Relaxed structures: I-4 ZnGa2Se4(100) on Fm-3m LaN(100)

1 cell of ZnGa2Se4(100) on 4 of LaN(100), with [010] along [001]; the film is strained by −2.7% and −4.4% in the plane and +3.7% along its normal. The learned potential PET-MAD placed the film on the substrate, for up to three pairs of terminations. DFT then relaxed up to 6 Å on each side of the interface, with the rest of the substrate held and the rest of the film rigid, and the same atoms of each slab alone.

The interface (14 Ga, 36 La, 36 N, 28 Se and 7 Zn atoms), relaxed in r2SCAN+rVV10:
121
Lattice="3.7406 3.7406 0 -7.4812 7.4812 0 0 0 57.6" pbc="T T F"
La 0.002 0.002 6.979
La -3.738 3.743 6.979
La 0.002 3.743 6.979
La -3.738 7.484 6.979
N -1.877 5.598 7.072
N 1.864 5.598 7.072
N -5.617 9.339 7.072
N -1.877 9.339 7.072
N -0.004 3.743 9.424
N 3.737 3.743 9.424
N -3.744 7.484 9.424
N -0.004 7.484 9.424
La -1.868 1.871 9.505
La -5.608 5.611 9.505
La -1.867 5.611 9.505
La -5.608 9.352 9.505
La 0 0 12.1
N -1.87 1.87 12.1
N 1.87 1.87 12.1
La -3.741 3.741 12.1
La 0 3.741 12.1
N -5.611 5.611 12.1
N -1.87 5.611 12.1
La -3.741 7.481 12.1
N 0 0 14.745
La -1.87 1.87 14.745
La 1.87 1.87 14.745
N -3.741 3.741 14.745
N 0 3.741 14.745
La -5.611 5.611 14.745
La -1.87 5.611 14.745
N -3.741 7.481 14.745
La 0 0 17.39
N -1.87 1.87 17.39
N 1.87 1.87 17.39
La -3.741 3.741 17.39
La 0 3.741 17.39
N -5.611 5.611 17.39
N -1.87 5.611 17.39
La -3.741 7.481 17.39
N 0 0 20.035
La -1.87 1.87 20.035
La 1.87 1.87 20.035
N -3.741 3.741 20.035
N 0 3.741 20.035
La -5.611 5.611 20.035
La -1.87 5.611 20.035
N -3.741 7.481 20.035
La 0 0 22.68
N -1.87 1.87 22.68
N 1.87 1.87 22.68
La -3.741 3.741 22.68
La 0 3.741 22.68
N -5.611 5.611 22.68
N -1.87 5.611 22.68
La -3.741 7.481 22.68
N -0.014 3.719 25.349
La -5.615 5.627 25.342
La -1.862 5.605 25.35
N -3.736 11.187 25.343
La -1.866 1.884 25.36
La 1.862 1.904 25.358
N -3.731 3.749 25.373
N -3.736 7.471 25.429
N 1.872 5.421 27.704
N -1.777 5.633 27.732
N -5.643 9.145 27.731
N -1.863 9.203 27.757
La -3.727 7.505 27.929
La 0.036 0.037 27.976
La 0.005 3.799 28.032
La -0.07 7.508 27.958
Se 1.975 3.596 30.607
Se -2 3.726 30.631
Ga 1.935 5.526 32.008
Ga -5.589 9.11 32.026
Zn -1.797 5.139 32.475
Se -3.571 9.222 33.428
Se -3.899 5.525 33.523
Se 0.046 1.912 33.564
Se 0.171 5.371 33.712
Zn -3.749 11.143 34.942
Ga -3.728 7.429 34.994
Ga 0.013 7.373 35.021
Se -1.71 3.632 36.331
Se 1.747 3.614 36.371
Se -5.592 7.246 36.49
Se -1.856 7.527 36.491
Ga 1.886 5.503 37.845
Zn -1.865 5.512 37.855
Ga -5.575 9.225 37.851
Se -3.868 5.486 39.238
Se -3.589 9.234 39.2
Se 0.029 1.892 39.326
Se 0.034 5.369 39.369
Ga -3.724 7.374 40.712
Ga 0.036 7.355 40.718
Zn -3.735 11.123 40.723
Se -1.719 3.623 42.067
Se 1.743 3.615 42.106
Se -5.577 7.239 42.236
Se -1.842 7.503 42.194
Zn -1.865 5.512 43.591
Ga 1.886 5.503 43.58
Ga -5.575 9.225 43.586
Se -3.589 9.234 44.935
Se -3.868 5.486 44.974
Se 0.034 1.899 45.062
Se 0.026 5.373 45.1
Ga -3.713 7.373 46.437
Ga 0.049 7.366 46.467
Zn -3.733 11.105 46.453
Se -1.718 3.522 47.811
Se 1.768 3.768 47.844
Se -1.855 7.527 47.939
Se -5.555 7.206 47.995
Ga 1.4 1.797 49.008
Zn -1.375 5.47 49.117
Ga 1.822 5.554 49.612
Se 0.1 1.626 50.877
Se -0.044 5.686 50.98

The strained slab of I-4 ZnGa2Se4(100) alone (14 Ga, 28 Se and 7 Zn atoms), relaxed in r2SCAN+rVV10:
49
Lattice="3.7406 3.7406 0 -7.4812 7.4812 0 0 0 33.6" pbc="T T F"
Se -1.888 3.491 6.545
Se 2.196 3.352 6.646
Ga 2.007 5.367 7.904
Zn -1.637 4.818 8.414
Ga 2.016 2.055 8.516
Se -3.393 9.002 9.525
Se -3.71 5.299 9.581
Se 0.054 1.674 9.674
Se 0.311 5.158 9.716
Ga 0.191 7.135 11.052
Ga -3.553 7.159 11.081
Zn -3.535 10.92 11.078
Se -1.552 3.428 12.408
Se 1.913 3.41 12.444
Se -1.669 7.317 12.547
Se -5.404 7.023 12.598
Zn -1.698 5.313 13.93
Ga 2.053 5.304 13.92
Ga -5.408 9.026 13.925
Se -3.701 5.287 15.313
Se -3.422 9.035 15.274
Se 0.196 1.693 15.401
Se 0.201 5.17 15.444
Ga -3.558 7.175 16.787
Ga 0.203 7.156 16.793
Zn -3.568 10.924 16.798
Se -1.552 3.424 18.142
Se 1.909 3.416 18.181
Se -5.41 7.04 18.311
Se -1.675 7.304 18.269
Zn -1.698 5.313 19.666
Ga 2.053 5.304 19.655
Ga -5.408 9.026 19.661
Se -3.701 5.287 21.048
Se -3.422 9.035 21.01
Se 0.201 1.7 21.137
Se 0.193 5.174 21.174
Ga -3.546 7.174 22.512
Ga 0.216 7.167 22.542
Zn -3.566 10.906 22.528
Se -1.551 3.323 23.886
Se 1.935 3.569 23.919
Se -1.688 7.328 24.013
Se -5.388 7.007 24.07
Ga 1.567 1.597 25.082
Zn -1.208 5.271 25.192
Ga 1.989 5.355 25.686
Se 0.267 1.427 26.952
Se 0.123 5.487 27.055
